Relaxed structures: AuIr on amorphous HfSiO4

The learned potential PET-MAD made the oxide and the electrode by melting and quenching. DFT then relaxed the atoms toward forces of 0.1 eV/Å.

A periodic stack of oxide and electrode (Au39Hf19Ir39O76Si19), relaxed in r2SCAN:
192
Lattice="10.5 0 0 0 10.5 0 0 0 27.7414" pbc="T T T"
O 7.163 7.134 0.033
O 6.763 2.482 0.299
O 0.842 1.167 0.386
Si 9.864 1.926 0.483
O 1.863 9.192 0.534
O 5.571 9.24 0.643
O 0.312 6.569 1.011
Hf 5.701 0.976 1.14
Si 6.911 8.346 1.084
Hf 10.221 8.452 1.092
O 8.346 9.105 1.073
O 3.958 6.717 1.334
O 3.448 4.023 1.522
O 5.972 4.99 1.479
O 3.696 1.093 1.635
O 8.898 4.859 1.837
O 9.187 2.079 1.936
Si 4.425 5.275 1.865
Hf 1.937 0.095 2.082
Hf 7.322 3.69 2.112
Si 10.067 5.853 2.261
O 6.972 0.392 2.434
O 0.018 9.988 2.455
O 5.598 2.481 2.603
O 6.726 7.758 2.595
O 9.336 7.282 2.802
Hf 3.738 2.707 3.011
O 2.752 9.07 3.001
Hf 8.776 0.336 3.246
O 0.591 5.408 3.402
O 4.269 5.116 3.522
O 2.021 1.413 3.624
Si 7.972 7.746 3.65
O 7.196 4.159 4.033
O 8.321 9.178 4.23
Si 2.818 8.588 4.553
O 9.155 1.391 4.826
O 7.745 6.642 4.774
O 4.072 7.544 4.752
O 3.872 2.141 5.034
Si 4.184 5.93 4.96
O 1.486 7.779 4.985
Si 2.633 1.102 5.173
Si 7.077 5.234 5.214
Hf 0.998 5.872 5.284
O 3.008 10.023 5.34
O 10.323 3.944 5.568
O 2.846 5.343 5.648
O 5.555 5.526 5.705
O 1.476 1.504 6.199
Hf 10.106 1.962 6.413
O 7.903 4.782 6.533
Si 9.498 4.628 6.843
O 10.263 6.054 6.899
Au 4.793 1.937 7.414
Au 6.319 9.982 7.368
O 9.683 3.386 7.852
Au 9.001 10.306 7.947
Au 7.379 1.944 8.341
Au 1.08 9.639 8.28
Au 3.835 8.993 8.441
Au 6.336 4.441 8.713
Au 4.282 6.331 8.684
Au 9.608 7.732 8.872
Au 2.632 1.183 9.108
Au 6.635 7.869 9.07
Au 3.751 3.697 9.31
Au 1.815 7.223 9.344
Au 5.231 0.453 9.698
Au 1.08 3.387 10.13
Au 8.342 5.657 10.16
Au 0.298 0.714 10.498
Au 8.9 3.017 10.595
Au 7.887 0.36 10.661
Ir 6.215 2.929 10.921
Au 5.78 6.012 11.145
Ir 8.429 8.199 11.242
Au 3.057 5.596 11.255
Au 0.302 5.742 11.255
Ir 0.631 8.612 11.418
Au 3.283 9.272 11.588
Au 3.117 2.434 11.726
Ir 5.94 8.912 11.704
Ir 5.372 0.859 12.267
Au 7.663 4.667 12.739
Ir 9.441 10.069 12.765
Ir 10.162 2.151 12.851
Ir 1.505 0.376 13.041
Ir 7.563 1.921 13.091
Ir 4.455 7.295 13.196
Ir 5.272 3.384 13.314
Ir 1.821 7.24 13.29
Ir 9.742 7.358 13.318
Ir 7.11 7.34 13.386
Ir 3.176 4.931 13.845
Ir 6.954 9.942 13.833
Ir 0.242 4.922 13.992
Ir 1.719 2.796 14.095
Ir 3.907 1.333 14.266
Ir 3.139 9.235 14.48
Ir 0.424 9.256 14.816
Ir 8.95 3.285 14.868
Ir 5.674 5.679 14.918
Ir 8.935 0.711 15.096
Ir 8.429 5.787 15.081
Ir 6.275 1.738 15.309
Ir 5.552 8.311 15.339
Ir 8.496 8.425 15.366
Ir 3.264 6.838 15.561
Ir 1.86 0.687 15.664
Ir 4.333 3.543 15.749
Ir 0.406 6.819 15.676
Ir 1.818 4.509 16.063
Ir 6.947 3.964 16.302
Ir 4.378 0.027 16.405
Ir 0.182 2.367 16.485
Ir 6.96 10.15 16.57
Ir 2.131 8.887 16.848
Ir 2.782 2.373 17.369
Au 7.088 7.622 17.616
Au 9.309 5.688 17.761
Au 9.788 8.412 17.828
Au 9.074 0.512 17.882
Au 3.893 5.219 17.911
Au 5.572 2.146 17.992
Au 4.407 8.011 17.991
Au 8.68 3.124 18.309
Au 1.517 6.561 18.339
Au 6.56 5.1 18.543
Au 0.903 3.972 18.713
Au 3.654 0.317 18.967
Au 0.93 1.215 19.028
Au 1.476 9.108 19.378
O 6.23 6.463 20.349
O 7.206 9.295 20.367
Si 6.972 7.771 20.91
O 4.664 0.477 21.498
O 3 6.18 21.626
O 8.369 7.258 21.585
O 5.572 4.174 21.751
O 10.236 9.22 21.786
Hf 4.922 6.071 21.949
Hf 6.433 10.253 21.889
O 0.39 6.683 21.983
O 5.843 8.126 22.103
Si 9.743 7.751 22.204
O 7.106 1.723 22.268
Si 1.693 5.894 22.521
O 2.357 10.234 22.452
O 1.314 4.349 22.642
Si 3.604 0.724 22.672
Si 6.479 3.264 22.687
O 0.14 1.611 22.903
O 3.099 2.219 22.882
O 7.989 3.89 22.972
O 7.741 9.728 23.338
Hf 0.624 10.167 23.252
Hf 8.859 2.249 23.542
O 4.796 5.964 23.887
O 9.57 7.997 23.92
Hf 1.639 2.969 23.975
O 4.436 0.256 24.061
O 5.802 3.009 24.134
O 1.942 6.455 24.062
Si 8.046 8.588 24.431
O 7.231 7.251 24.665
O 10.04 3.348 24.821
O 1.401 9.096 24.793
O 10.135 0.418 25.171
O 7.828 1.593 25.224
O 2.555 4.052 25.289
O 2.328 1.232 25.351
Hf 3.57 5.718 25.389
Si 3.865 0.607 25.543
Hf 0.693 7.258 25.535
O 8.021 9.443 25.822
Si 8.697 0.402 25.942
O 10.067 5.701 25.997
Hf 6.207 2.96 26.07
Si 9.48 4.22 26.107
O 7.83 4.391 26.089
Hf 6.58 6.217 26.203
O 5.191 4.662 26.318
O 4.838 7.222 26.353
O 4.931 1.398 26.475
O 3.418 9.834 26.462
Hf 1.318 10.242 26.5
O 2.348 6.987 26.593
O 10.416 8.674 26.82
O 9.905 3.321 27.394
O 8.929 0.818 27.456
Hf 3.729 8.116 27.737

A periodic stack of oxide and electrode (Au39Hf19Ir39O76Si19), relaxed in r2SCAN:
192
Lattice="10.5 0 0 0 10.5 0 0 0 27.519" pbc="T T T"
Hf 9.931 4.627 0.003
O 1.411 4.367 0.246
O 5.168 0.736 0.286
O 8.9 0.928 0.323
O 2.583 10.308 0.319
O 1.741 7.436 0.439
O 3.869 5.206 0.475
O 3.372 2.55 0.827
O 7.558 8.724 0.887
Hf 5.757 9.36 0.899
Si 2.8 4.111 0.978
Hf 1.208 9.27 1.188
O 9.91 3.029 1.529
Hf 8.625 7.22 1.522
Si 9.655 1.454 1.647
O 5.897 3.738 1.749
Hf 5.067 2.026 1.919
O 0.494 0.619 2.037
O 9.614 5.418 1.976
O 6.973 6.225 2.069
O 6.396 0.477 2.449
O 4.769 8.653 2.471
O 2.723 4.255 2.58
O 10.053 8.395 2.553
Si 6.462 4.881 2.788
O 8.778 1.365 3.028
O 2.449 9.76 3.104
O 7.663 4.092 3.51
Hf 9.602 4.054 3.467
Si 7.544 0.439 3.594
Si 3.775 8.929 3.66
O 4.357 1.945 3.764
O 5.301 5.222 3.89
O 8.028 9.414 3.86
O 1.062 2.746 4.018
Si 1.99 4.135 3.986
Hf 1.35 0.689 4.081
O 0.861 5.285 4.117
Si 9.54 8.828 4.07
O 3.175 7.637 4.435
O 10.428 10.035 4.658
O 4.504 9.831 4.829
O 7.052 1.149 4.949
O 9.507 7.5 4.965
O 3.116 4.205 5.127
Si 4.62 4.85 5.303
O 9.433 4.45 5.432
Hf 5.316 1.801 5.47
O 2.35 0.376 5.746
Hf 10.407 6.035 5.923
O 5.455 3.675 6.045
Si 3.167 7.225 6.025
O 4.417 6.186 6.209
Si 3.665 10.064 6.245
O 1.767 6.588 6.419
O 3.433 8.603 6.885
O 4.618 0.647 6.977
Au 9.473 7.863 8.299
Au 8.809 0.053 8.402
Au 10.224 2.392 8.412
Au 2.442 1.698 8.474
Au 1.815 4.537 8.646
Au 9.713 5.172 8.586
Au 7.12 5.922 8.582
Au 4.451 3.913 8.752
Au 7.461 3.187 8.885
Au 6.878 8.598 9.041
Au 0.884 9.863 8.99
Au 6.233 0.783 9.13
Au 4.667 6.765 9.503
Au 2.244 7.652 10.304
Au 4.608 9.386 10.46
Au 4.305 1.94 10.748
Au 1.556 2.562 10.84
Ir 9.409 3.408 10.874
Au 5.956 4.695 10.894
Ir 3.081 5.042 11.02
Ir 10.127 8.114 11.008
Ir 0.539 5.623 11.084
Ir 8.484 5.937 11.09
Au 10.065 0.645 11.244
Au 2.228 10.375 11.339
Ir 7.496 1.606 11.397
Ir 7.959 9.468 11.47
Ir 6.396 7.446 11.685
Au 5.387 0.414 12.808
Ir 5.797 3.086 13.038
Ir 3.097 3.205 13.006
Ir 1.627 8.22 13.047
Ir 0.457 3.31 13.118
Ir 4.33 8.311 13.088
Ir 8.408 3.216 13.208
Ir 4.419 5.555 13.221
Ir 7.076 5.531 13.309
Ir 1.824 5.598 13.299
Ir 9.673 5.609 13.356
Ir 9.469 8.446 13.399
Ir 8.466 0.516 13.587
Ir 6.898 8.889 13.763
Ir 2.82 10.47 13.985
Ir 0.345 10.33 14.387
Ir 4.415 2.013 14.962
Ir 1.774 2.108 14.998
Ir 5.685 7.023 15.004
Ir 3.084 7.106 15.017
Ir 8.276 7.074 15.127
Ir 0.47 7.158 15.15
Ir 7.046 2.08 15.211
Ir 9.692 2.097 15.254
Ir 3.167 4.374 15.316
Ir 5.732 4.401 15.34
Ir 4.706 9.493 15.394
Ir 0.467 4.482 15.468
Ir 8.286 4.475 15.498
Ir 2 9.176 16.081
Au 6.992 8.848 16.7
Au 9.746 8.975 16.823
Ir 5.723 0.774 16.929
Ir 8.306 0.859 17.084
Au 3.099 0.92 17.342
Au 4.554 6.17 17.253
Au 0.453 0.961 17.425
Au 9.631 6.12 17.474
Au 1.818 6.37 17.582
Au 4.652 3.266 17.683
Au 1.827 3.543 17.697
Au 9.464 3.382 17.815
Au 7.091 5.146 18.056
Au 4.341 8.953 18.129
Au 1.571 9.013 18.607
Au 7.025 2.483 18.835
Au 8.12 7.787 19.006
Au 6.819 10.193 19.193
Au 3.472 5.071 19.447
Au 5.611 6.969 19.653
O 0.318 1.33 20.589
O 1.048 9.185 20.754
O 10.295 4.008 20.977
O 4.858 3.191 21.288
O 7.792 4.966 21.32
O 9.94 6.64 21.296
Si 0.444 0 21.49
Si 0.508 2.673 21.544
O 2.143 2.877 21.61
Si 9.348 5.167 21.668
O 9.559 9.724 22.025
Hf 6.02 4.596 22.138
Si 3.65 2.555 22.16
Hf 0.559 7.889 22.321
O 3.835 0.968 22.416
O 4.779 6.04 22.547
O 2.575 8.368 22.723
O 1.301 0.184 22.89
O 10.237 2.159 22.884
O 1.422 6.155 23.218
O 9.552 5.054 23.293
O 3.873 3.364 23.575
O 7.015 0.307 23.683
Hf 3.39 6.808 23.689
Hf 8.613 9.606 23.748
Hf 3.236 10.095 23.666
O 6.719 4.221 23.907
O 7.396 8.046 23.896
O 1.242 3.71 24.073
Si 0.467 5.086 24.075
O 10.223 8.249 24.192
O 4.69 8.415 24.233
Hf 0.747 1.819 24.59
Si 6.155 8.076 24.937
O 9.483 0.401 25.123
Si 6.334 0.452 25.131
O 4.721 0.635 25.083
Si 3.587 3.729 25.128
O 2.17 0.337 25.178
O 3.406 5.36 25.222
O 2.312 7.652 25.405
O 0.219 5.587 25.595
O 6.042 6.618 25.657
O 2.513 2.697 25.792
Hf 6.503 4.646 25.772
O 6.545 9.445 25.855
O 7.257 1.545 25.951
O 4.936 3.422 26.002
O 9.984 2.585 26.102
Hf 0.379 7.672 26.089
Si 8.857 1.401 26.287
Hf 3.452 1.113 26.72
O 8.055 4.294 26.852
Hf 3.364 6.827 26.989
O 0.01 9.254 27.187
O 9.456 6.709 27.325
O 4.632 8.214 27.291

A periodic stack of oxide and electrode (Au39Hf19Ir39O76Si19), relaxed in r2SCAN:
192
Lattice="10.5 0 0 0 10.5 0 0 0 27.3011" pbc="T T T"
O 5.96 9.41 0.132
Hf 1.574 2.051 0.276
O 3.618 5.265 0.504
O 10.181 1.764 0.602
Hf 0.041 6.159 0.695
Si 2.45 8.84 0.838
O 1.508 7.536 0.902
O 8.44 9.628 1.065
O 5.773 6.987 1.274
Si 5.443 8.568 1.435
O 1.631 10.133 1.517
O 9.111 7.001 1.592
O 3.847 8.688 1.686
O 2.556 2.329 1.994
O 8.008 2.667 2.038
O 0.557 4.778 2.044
Hf 4.699 5.574 2.034
O 5.147 3.379 2.113
Si 6.692 3.319 2.727
O 6.339 9.046 2.701
Si 3.923 2.348 2.772
Hf 8.532 8.513 2.758
O 4.716 0.972 2.927
O 6.807 4.94 2.973
Si 0.976 10.12 3.066
O 10.384 8.96 3.233
O 0.226 1.018 3.403
O 3.567 6.222 3.472
Si 0.331 4.846 3.628
Hf 8.964 1.693 3.866
O 8.022 10.491 3.933
O 9.235 4.68 3.969
Hf 5.937 0.035 4.148
O 6.735 2.475 4.104
O 2.225 9.894 4.07
O 3.702 3.139 4.173
Si 7.827 5.505 4.244
O 0.978 6.214 4.216
O 7.944 7.077 4.155
O 1.053 3.604 4.413
Si 2.527 6.354 4.718
O 4.701 9.179 4.818
Si 2.49 3.554 5.191
Si 3.147 9.259 5.239
O 7.152 4.8 5.535
O 2.651 7.731 5.541
O 8.745 2.171 5.747
O 2.806 5.072 5.689
O 5.706 1.059 5.928
Hf 6.852 2.925 6.197
O 2.537 2.486 6.375
O 3.081 10.195 6.55
Hf 4.033 1.367 7.148
O 5.181 3.149 7.29
Au 7.701 6.984 7.803
Au 9.207 2.787 7.95
Au 10.01 5.451 7.877
Au 1.044 7.7 7.928
Au 9.313 9.263 7.938
Au 5.351 8.381 7.971
Au 7.416 0.717 8.411
Au 1.514 3.558 8.454
Au 1.29 10.42 8.684
Ir 5.656 2.697 9.238
Ir 7.507 4.722 9.239
Ir 3.21 8.063 9.6
Ir 5.087 0.02 9.744
Ir 3.243 1.825 9.701
Ir 5.401 6.33 9.864
Ir 7.321 8.752 9.857
Ir 1.443 5.984 10.075
Ir 3.591 4.299 10.205
Ir 9.412 0.185 10.318
Ir 10.009 3.938 10.264
Ir 9.213 6.676 10.267
Ir 0.958 1.8 10.662
Ir 7.912 2.488 10.659
Ir 0.813 8.453 10.698
Ir 2.766 10.153 11.139
Ir 6.066 4.207 11.319
Ir 5.081 8.515 11.386
Ir 7.09 0.184 11.566
Ir 3.464 6.54 11.647
Ir 4.998 1.779 11.706
Ir 7.073 6.962 11.768
Ir 1.458 4.116 12.006
Ir 8.903 8.774 11.976
Ir 8.486 4.805 12.205
Ir 0.209 6.528 12.356
Ir 0.459 0.018 12.457
Ir 9.859 2.48 12.58
Ir 2.482 1.815 12.793
Ir 3.965 4.12 12.805
Ir 1.989 8.332 12.979
Ir 7.263 2.69 13.168
Au 4.277 10.166 13.4
Ir 6.763 8.938 13.504
Ir 6.285 5.295 13.604
Ir 8.661 0.412 13.664
Ir 2.303 5.86 13.844
Ir 4.721 7.313 13.75
Ir 8.535 6.896 13.895
Au 10.302 4.512 14.386
Au 4.949 2.301 14.603
Ir 0.364 7.191 14.888
Au 0.489 9.816 15.084
Au 2.216 3.38 15.221
Au 10.261 1.958 15.385
Au 2.829 0.721 15.505
Au 4.329 5.156 15.633
Au 2.902 8.112 15.629
Au 7.316 1.286 15.788
Au 7.101 3.988 15.802
Au 8.402 9.055 15.756
Au 5.4 9.673 15.84
Au 6.502 6.98 15.893
Au 9.113 5.832 16.439
Au 0.731 4.24 17.751
Au 0.45 7.284 17.767
Au 1.491 1.519 17.91
Au 3.577 3.467 17.894
Au 3.01 6.277 17.891
Au 10.05 9.909 17.911
Au 4.336 0.713 18.001
Au 9.202 2.027 18.076
Au 2.361 9.277 18.065
Au 6.35 2.614 18.206
Au 5.696 5.4 18.182
Au 5.078 8.241 18.199
Au 7.159 10.368 18.206
Au 7.915 7.624 18.285
Au 8.332 4.582 18.63
O 1.853 4.993 20.533
O 1.081 7.945 20.578
Si 1.183 6.378 21.038
O 3.941 0.026 21.134
O 6.662 9.664 21.138
O 10.132 5.962 21.222
O 9.313 9.302 21.193
O 1.273 10.344 21.521
O 2.492 2.267 21.567
Si 0.365 9.003 21.638
O 6.93 4.455 21.726
Si 2.622 0.686 21.841
O 4.719 8.073 21.849
Si 5.14 9.62 21.786
Si 7.911 8.896 21.884
O 7.702 7.295 22.094
Hf 8.537 5.413 22.19
Hf 2.19 4.101 22.367
O 2.154 6.512 22.404
O 4.028 4.787 22.515
O 9.335 3.702 23.026
O 0.24 8.318 23.108
O 8.666 0.992 23.194
Hf 5.737 4.069 23.248
Hf 4.166 6.886 23.335
O 5.311 10.275 23.268
O 2.811 0.575 23.521
O 7.733 9.225 23.501
O 0.588 1.922 23.556
Si 9.501 2.229 23.662
O 6.571 2.396 23.723
O 0.891 5.029 23.819
O 5.941 5.952 23.898
O 2.836 8.427 23.974
Hf 6.96 0.587 24.23
O 8.572 5.894 24.227
O 2.717 3.118 24.266
Hf 1.304 7.078 24.279
Si 1.956 1.699 24.388
Hf 7.219 7.488 24.443
O 5.29 8.184 24.761
O 3.071 6.093 24.936
Hf 3.959 9.699 25.027
Hf 9.915 4.677 25.157
O 9.241 2.655 25.253
O 5.042 3.789 25.316
O 5.123 0.935 25.504
O 1.794 1.045 25.826
O 0.221 6.451 25.911
O 7.802 0.365 26.102
Hf 3.171 4.442 26.063
O 7.87 8.204 26.128
Si 5.161 2.403 26.244
O 1.298 3.815 26.571
O 2.952 9.216 26.65
O 3.719 2.564 26.98
Si 7.578 9.531 27.034
O 6.521 2.581 27.079
O 9.163 4.513 27.079
Hf 8.55 2.581 27.227

A periodic stack of oxide and electrode (Au39Hf19Ir39O76Si19), relaxed in r2SCAN:
192
Lattice="10.5 0 0 0 10.5 0 0 0 27.1705" pbc="T T T"
O 8.2 1.579 0.071
O 2.879 2.942 0.179
Si 9.667 1.064 0.435
O 8.737 6.073 0.401
O 2.431 9.608 0.511
Hf 3.846 1.094 0.638
O 5.568 2.09 0.611
O 0.564 4.17 0.604
O 9.611 9.927 0.652
Si 7.092 2.277 1.039
O 7.482 3.807 1.222
Hf 10.461 5.933 1.193
O 6.035 6.945 1.333
O 0.651 8.095 1.846
O 8.513 8.071 1.839
O 10.153 1.694 1.861
Si 2.21 8.808 1.92
O 4.952 10.401 1.914
Hf 1.476 2.939 2.003
O 2.382 5.163 1.951
Si 9.757 9.035 2.044
O 2.513 1.357 2.071
Hf 7.513 5.553 2.146
O 3.385 7.744 2.083
O 7.308 1.323 2.468
O 9.412 5.434 2.9
Si 5.91 0.541 3.033
O 2.112 9.7 3.241
Hf 4.926 7.636 3.342
O 9.784 9.907 3.372
O 6.612 4.458 3.576
Si 2.739 5.168 3.587
O 0.303 3.108 3.732
Hf 9.357 1.521 3.849
O 2.738 3.527 3.765
O 6.943 6.995 3.768
O 4.112 5.935 3.915
O 6.401 9.69 3.853
O 5.272 1.61 4.026
O 1.382 5.731 4.274
O 4.038 8.726 4.696
O 8.554 3.187 4.763
Hf 10.166 4.863 4.846
Si 2.731 9.675 4.756
Si 7.186 4.065 4.999
O 9.448 7.523 5.041
Si 7.879 7.1 5.09
O 0.246 0.95 5.175
O 8.316 0.166 5.273
O 3.035 0.681 5.295
Hf 1.739 2.441 5.324
Si 6.908 9.858 5.434
O 8.027 5.488 5.569
O 1.517 9.014 5.612
Hf 10.135 9.457 5.599
O 7.177 8.315 5.938
Hf 4.871 1.854 5.961
O 6.197 3.37 6.027
O 0.528 3.768 6.183
O 5.858 0.126 6.333
O 3.288 2.99 6.405
Au 5.581 6.517 7.59
Au 0.142 6.406 8.075
Au 2.915 6.533 8.191
Au 9.49 9.825 8.278
Au 2.39 3.866 8.422
Au 1.519 8.966 8.41
Au 4.297 8.926 8.739
Au 1.737 1.138 8.849
Au 4.552 1.28 8.899
Au 5.305 3.93 8.917
Au 10.076 3.848 9.028
Au 7.278 0.937 9.073
Au 7.768 5.743 9.072
Au 7.07 8.544 9.06
Au 9.833 1.356 10.217
Au 5.036 6.443 10.2
Au 9.463 7.64 10.178
Ir 1.452 5.511 10.322
Au 7.648 3.334 10.394
Au 2.994 2.699 10.804
Ir 2.477 8.047 10.776
Au 5.532 10.137 10.901
Ir 0.454 9.598 11.425
Ir 9.452 5.264 11.527
Ir 8.297 9.698 11.475
Ir 2.904 10.498 11.465
Au 5.262 4 11.784
Ir 3.213 6.008 12.202
Ir 0.738 7.009 12.385
Au 7.014 1.436 12.499
Ir 9.375 2.859 12.523
Ir 1.23 4.189 12.504
Ir 1.16 1.562 12.564
Ir 5.784 6.593 12.755
Ir 8.368 7.276 12.845
Ir 3.876 8.582 12.977
Ir 6.442 9.033 13.106
Ir 7.491 4.76 13.209
Ir 9.545 0.247 13.373
Ir 4.483 0.628 13.519
Ir 3.312 2.917 13.512
Ir 1.335 9.31 13.762
Ir 9.943 4.926 14.218
Ir 5.809 2.946 14.338
Ir 4.225 5.198 14.525
Ir 2.408 7.021 14.489
Ir 10.424 2.35 14.843
Ir 10.3 7.423 14.783
Ir 2.285 1.07 14.972
Ir 1.808 4.434 15.032
Ir 8.135 8.928 15.039
Ir 5.459 7.562 15.145
Ir 7.968 6.322 15.248
Ir 3.336 9.252 15.442
Ir 5.916 10.261 15.388
Ir 8.201 1.004 15.487
Ir 8.086 3.632 15.486
Ir 10.463 10.244 15.722
Ir 3.835 3.024 16.048
Ir 5.965 4.927 16.242
Ir 6.299 2.143 16.778
Au 1.347 6.498 16.97
Au 9.586 2.498 17.415
Au 9.408 7.966 17.399
Au 4.299 0.394 17.542
Au 1.723 1.312 17.631
Au 9.303 5.233 17.641
Au 4.4 8.173 17.742
Au 1.723 9.076 17.666
Au 7.071 9.693 17.798
Au 1.524 3.979 17.859
Au 3.886 5.548 17.855
Au 6.834 6.902 17.94
Au 9.807 10.413 18.455
Au 4.153 2.905 18.693
Au 6.83 4.205 18.689
Au 7.591 1.629 19.089
Au 0.228 2.252 19.791
O 9.609 7.297 20.278
O 7.372 8.812 20.776
O 5.801 0.43 20.892
O 3.918 2.326 21.012
Si 8.847 8.419 21.206
Si 10.221 6.516 21.604
Si 6.205 9.552 21.639
Si 5.266 1.739 21.697
O 10.094 4.945 21.694
O 4.937 8.536 21.699
O 9.802 9.608 21.677
O 0.798 2.376 21.843
O 6.459 2.79 21.99
O 1.002 7.301 22.138
O 2.236 10.347 22.367
Hf 2.581 1.78 22.515
O 8.915 7.28 22.521
O 2.386 4.147 22.882
O 3.746 6.489 22.948
Hf 0.815 9.204 22.917
Si 4.834 7.685 23.076
O 6.735 9.876 23.129
O 4.638 1.307 23.178
Hf 0.306 3.808 23.178
O 6.264 7.027 23.379
Si 3.451 5.066 23.648
Hf 6.5 3.357 23.875
O 4.768 4.292 24.106
O 7.928 4.664 24.112
O 9.728 2.486 24.233
O 4.4 8.767 24.242
Hf 7.941 6.59 24.259
O 1.709 2.119 24.368
O 0.124 5.622 24.375
O 0.209 10.396 24.401
O 1.607 8.01 24.701
Hf 5.826 0.062 24.784
Si 0.296 1.435 24.857
O 6.628 1.815 25.005
O 2.63 5.5 25.064
Si 1.222 6.475 25.144
O 8.997 7.827 25.447
Hf 3.112 8.918 25.838
O 4.019 0.213 25.926
O 6.634 6.742 26.041
O 6.735 9.553 26.244
O 0.257 1.426 26.495
O 4.125 7.507 26.647
O 1.256 6.504 26.777
Si 5.365 6.551 27.043
Hf 7.898 8.159 26.983
Hf 2.788 4.838 27.129
O 4.732 5.084 27.148

A periodic stack of oxide and electrode (Au39Hf19Ir39O76Si19), relaxed in r2SCAN:
192
Lattice="10.5 0 0 0 10.5 0 0 0 28.0552" pbc="T T T"
Hf 8.168 6.137 0.133
O 1.513 9.582 0.075
O 9.976 2.816 0.266
O 4.303 8.195 0.385
O 6.729 4.962 1.022
O 9.357 10.384 0.99
Si 5.554 3.832 1.059
O 4.058 4.568 1.098
Hf 0.672 6.583 1.41
O 9.478 5.546 1.746
O 2.753 6.526 1.652
Si 1.555 9.695 1.697
Hf 9.802 1.685 1.783
O 7.656 7.462 1.796
Si 4.465 8.707 2.01
Hf 7.656 9.518 2.012
O 1.404 4.474 2.143
O 5.718 9.729 2.11
O 0.52 8.518 2.178
O 3.049 9.47 2.232
O 1.062 0.66 2.268
Si 2.938 5.012 2.256
O 5.778 3.026 2.426
O 7.907 1.433 2.569
O 4.771 7.471 2.985
Hf 7.48 5.982 3.299
Si 7.065 2.618 3.354
O 10.408 2.567 3.524
O 8.019 3.964 3.475
O 0.847 6.498 3.503
O 3.571 4.713 3.687
Hf 10.41 4.688 3.716
O 8.682 9.138 3.657
Hf 10.25 8.111 4.241
Hf 1.33 1.304 4.316
O 3.201 1.719 4.358
O 9.098 6.269 4.375
O 1.235 9.702 4.461
O 6.414 2.151 4.741
O 6.332 6.287 4.777
O 4.133 9.319 4.865
Hf 4.683 7.365 5.047
O 1.343 4.255 5.064
Si 2.89 4.764 5.22
Hf 4.637 2.072 5.612
O 3.103 6.307 5.621
O 3.808 3.781 6.122
Si 1.094 9.735 6.149
O 0.786 0.842 6.188
O 10.46 8.576 6.213
Si 4.041 9.576 6.471
O 4.516 0.575 6.854
O 4.942 8.293 6.913
O 2.462 9.393 6.926
Au 1.244 6.035 8.114
Au 9.784 4.205 8.414
Au 7.531 2.673 8.519
Au 7.342 5.551 8.532
Au 9.434 7.682 8.626
Au 6.655 8.282 8.639
Au 10.318 1.529 8.841
Au 2.036 3.29 8.778
Au 5.093 3.874 9.111
Au 8.009 0.058 9.224
Au 2.429 0.774 9.828
Au 5.546 1.209 9.875
Au 1.996 7.983 9.9
Au 5.19 6.508 10.146
Au 2.732 5.369 10.34
Au 10.397 9.711 10.331
Au 4.422 9.195 10.369
Au 10.334 5.899 10.646
Au 7.997 4.12 10.872
Au 7.873 7.298 10.927
Au 0.188 3.147 11.11
Ir 3.831 2.943 11.273
Au 6.797 9.817 11.753
Au 8.527 1.44 11.895
Ir 2.278 9.566 12.183
Ir 1.943 1.624 12.463
Ir 6.142 2.787 12.457
Ir 4.887 5.051 12.523
Ir 3.053 7.074 12.51
Ir 0.446 7.694 12.518
Ir 4.483 0.712 12.554
Ir 2.41 4.383 12.897
Ir 5.787 7.438 12.857
Ir 10.374 10.253 12.974
Ir 7.613 5.491 13.113
Ir 10.226 4.778 13.324
Ir 8.501 7.989 13.475
Ir 10.436 2.235 13.946
Ir 3.994 9.086 14.031
Ir 8.158 3.183 14.182
Ir 3.471 2.411 14.377
Ir 6.505 9.447 14.42
Ir 1.868 0.032 14.61
Ir 5.942 1.429 14.647
Ir 1.472 6.401 14.556
Ir 5.692 4.033 14.731
Ir 4.141 6.483 14.766
Ir 0.067 8.691 14.998
Au 8.684 0.558 15.07
Ir 1.462 3.889 15.188
Ir 9.362 6.224 15.242
Ir 6.744 6.488 15.337
Ir 2.599 8.335 16.082
Ir 8.19 8.517 16.134
Ir 3.956 0.398 16.157
Ir 5.243 8.338 16.402
Au 0.726 1.565 16.537
Ir 7.679 4.422 16.473
Ir 6.569 0.091 16.8
Ir 3.442 3.199 16.762
Ir 2.478 5.631 16.822
Ir 5.082 5.295 16.92
Ir 5.899 2.593 16.959
Ir 0.445 7.312 17.099
Au 10.362 4.593 17.284
Au 8.61 1.867 17.546
Au 9.904 9.86 17.866
Au 8.455 6.616 18.146
Au 2.648 1.28 18.538
Au 3.946 7.152 18.578
Au 1.933 9.139 18.591
Au 4.638 9.838 18.807
Au 7.324 9.073 18.87
Au 0.311 2.621 19.174
Au 8.268 4.043 19.169
Au 2.656 4.232 19.234
Au 5.522 3.97 19.269
Au 6.457 1.326 19.365
O 5.35 5.756 20.933
O 9.928 9.543 20.97
O 7.941 7.59 21.224
O 2.038 1.189 21.561
Hf 0.149 0.729 21.731
Si 9.341 8.256 21.74
O 10.425 7.068 21.847
Hf 3.849 4.921 21.906
O 9.408 2.213 22.043
O 7.926 4.473 21.975
O 3.972 2.983 22.057
Hf 6.904 6.127 22.132
O 2.213 5.912 22.192
Si 3.181 1.676 22.583
O 0.011 4.517 22.602
Si 9.148 3.666 22.668
Si 0.706 5.978 22.732
O 4.216 0.477 22.898
O 9.05 8.815 23.258
O 5.162 5.716 23.435
O 6.411 9.014 23.519
O 0.411 0.178 23.594
O 6.967 1.476 23.965
O 2.451 2.072 23.998
O 7.621 6.728 23.956
Si 7.752 8.318 24.049
Hf 5.545 0.149 24.238
O 8.685 3.48 24.259
O 0.682 6.351 24.312
O 3.371 4.391 24.437
Si 4.884 4.933 24.846
Si 7.287 2.764 24.872
O 6.053 3.818 24.929
Si 2.442 3.211 25.124
Si 0.719 10.34 25.111
O 0.929 3.592 25.471
O 2.286 10.342 25.498
O 0.173 8.838 25.644
O 7.916 8.901 25.629
O 4.985 1.282 25.765
Hf 0.624 6.888 26.145
O 5.273 9.202 26.085
O 10.249 0.694 26.169
O 7.885 2.48 26.34
O 4.664 5.64 26.277
Hf 9.717 3.295 26.431
O 2.58 7.658 26.391
O 3.153 2.913 26.559
Si 6.647 8.646 26.731
O 9.336 5.247 26.764
Hf 3.3 9.613 26.999
Si 4.365 1.954 27.072
O 6.8 7.109 27.132
Hf 9.442 9.601 27.197
O 1.507 5.832 27.661
Hf 3.501 6.43 27.669
O 5.467 2.865 27.849
O 9.836 7.594 27.816
O 7.404 9.536 27.876
O 3.801 0.756 27.99
